Relaxed surfaces of CaSb2O6 (P-31m)

Miller indices refer to the conventional cell with roughly a = 5.2 Å, c = 5.0 Å. A slab's termination, or an adsorbate's site, needn't be the most stable one. Unless it was free, the lattice is the bulk crystal's, which may come from another functional.

A (10-11) slab with H added as an adsorbate (3 Ca, 1 H, 18 O and 6 Sb atoms, net moment 1 μB), relaxed in r2SCAN with the first 17 atoms held:
28
Lattice="5.2567 0 0 2.6284 6.7854 0 0 0 24.1249" pbc="T T F"
O 4.189 5.991 6.294
O 5.912 1.965 6.441
Sb 5.331 0.295 7.01
O 6.937 5.322 7.041
Ca 2.468 3.025 7.442
O 3.543 0.893 7.656
Sb 5.257 5.901 7.931
O 4.574 4.068 8.366
O 1.009 0.05 8.712
O 1.66 2.967 9.646
O 5.988 5.702 9.785
Sb 5.252 3.903 10.231
O 4.286 2.179 10.534
Ca 0 0 10.812
O 3.599 4.606 11.091
Sb 2.633 2.882 11.393
O 1.897 1.083 11.84
O 6.235 3.858 11.95
O 3.292 2.754 13.242
O 6.849 6.736 13.174
Sb 2.561 0.929 13.74
Ca 5.238 3.853 13.994
O 4.222 5.99 14.05
O 0.897 1.709 14.485
Sb 7.779 6.739 14.947
O 6.945 4.826 15.245
O 3.511 0.999 15.454
H 2.116 4.353 15.966

A (10-11) slab (3 Ca, 18 O and 6 Sb atoms), relaxed in r2SCAN with the first 17 atoms held:
27
Lattice="5.2567 0 0 2.6284 6.7854 0 0 0 24.1249" pbc="T T F"
O 4.189 5.991 6.294
O 5.912 1.965 6.441
Sb 5.331 0.295 7.01
O 6.937 5.322 7.041
Ca 2.468 3.025 7.442
O 3.543 0.893 7.656
Sb 5.257 5.901 7.931
O 4.574 4.068 8.366
O 1.009 0.05 8.712
O 1.66 2.967 9.646
O 5.988 5.702 9.785
Sb 5.252 3.903 10.231
O 4.286 2.179 10.534
Ca 0 0 10.812
O 3.599 4.606 11.091
Sb 2.633 2.882 11.393
O 1.897 1.083 11.84
O 6.225 3.82 11.979
O 6.871 6.738 12.918
O 3.305 2.722 13.261
Sb 2.623 0.889 13.696
O 4.335 5.898 13.972
Ca 5.417 3.768 14.185
O 0.943 1.471 14.584
Sb 2.549 6.498 14.62
O 1.969 4.83 15.196
O 3.691 0.803 15.335

A (10-11) slab (3 Ca, 18 O and 6 Sb atoms), relaxed in HSE06+D4 with the first 17 atoms held:
27
Lattice="5.2567 0 0 2.6284 6.7854 0 0 0 24.1249" pbc="T T F"
O 4.189 5.991 6.294
O 5.912 1.965 6.441
Sb 5.331 0.295 7.01
O 6.937 5.322 7.041
Ca 2.468 3.025 7.442
O 3.543 0.893 7.656
Sb 5.257 5.901 7.931
O 4.574 4.068 8.366
O 1.009 0.05 8.712
O 1.66 2.967 9.646
O 5.988 5.702 9.785
Sb 5.252 3.903 10.231
O 4.286 2.179 10.534
Ca 0 0 10.812
O 3.599 4.606 11.091
Sb 2.633 2.882 11.393
O 1.897 1.083 11.84
O 6.228 3.81 11.965
O 6.87 6.737 12.883
O 3.308 2.702 13.242
Sb 2.627 0.876 13.67
O 4.34 5.895 13.934
Ca 5.419 3.764 14.154
O 0.949 1.444 14.553
Sb 2.556 6.488 14.562
O 1.979 4.828 15.136
O 3.704 0.778 15.285

A (10-11) slab with H added as an adsorbate (3 Ca, 1 H, 18 O and 6 Sb atoms, net moment 1 μB), relaxed in HSE06+D4 with the first 17 atoms held:
28
Lattice="5.2567 0 0 2.6284 6.7854 0 0 0 24.1249" pbc="T T F"
O 4.189 5.991 6.294
O 5.912 1.965 6.441
Sb 5.331 0.295 7.01
O 6.937 5.322 7.041
Ca 2.468 3.025 7.442
O 3.543 0.893 7.656
Sb 5.257 5.901 7.931
O 4.574 4.068 8.366
O 1.009 0.05 8.712
O 1.66 2.967 9.646
O 5.988 5.702 9.785
Sb 5.252 3.903 10.231
O 4.286 2.179 10.534
Ca 0 0 10.812
O 3.599 4.606 11.091
Sb 2.633 2.882 11.393
O 1.897 1.083 11.84
O 6.238 3.848 11.938
O 6.849 6.743 13.131
O 3.293 2.739 13.227
Sb 2.563 0.919 13.713
Ca 5.233 3.837 13.965
O 4.23 5.986 14.013
O 0.902 1.687 14.454
Sb 7.784 6.725 14.884
O 6.959 4.816 15.177
O 3.523 0.972 15.408
H 2.117 4.358 15.911
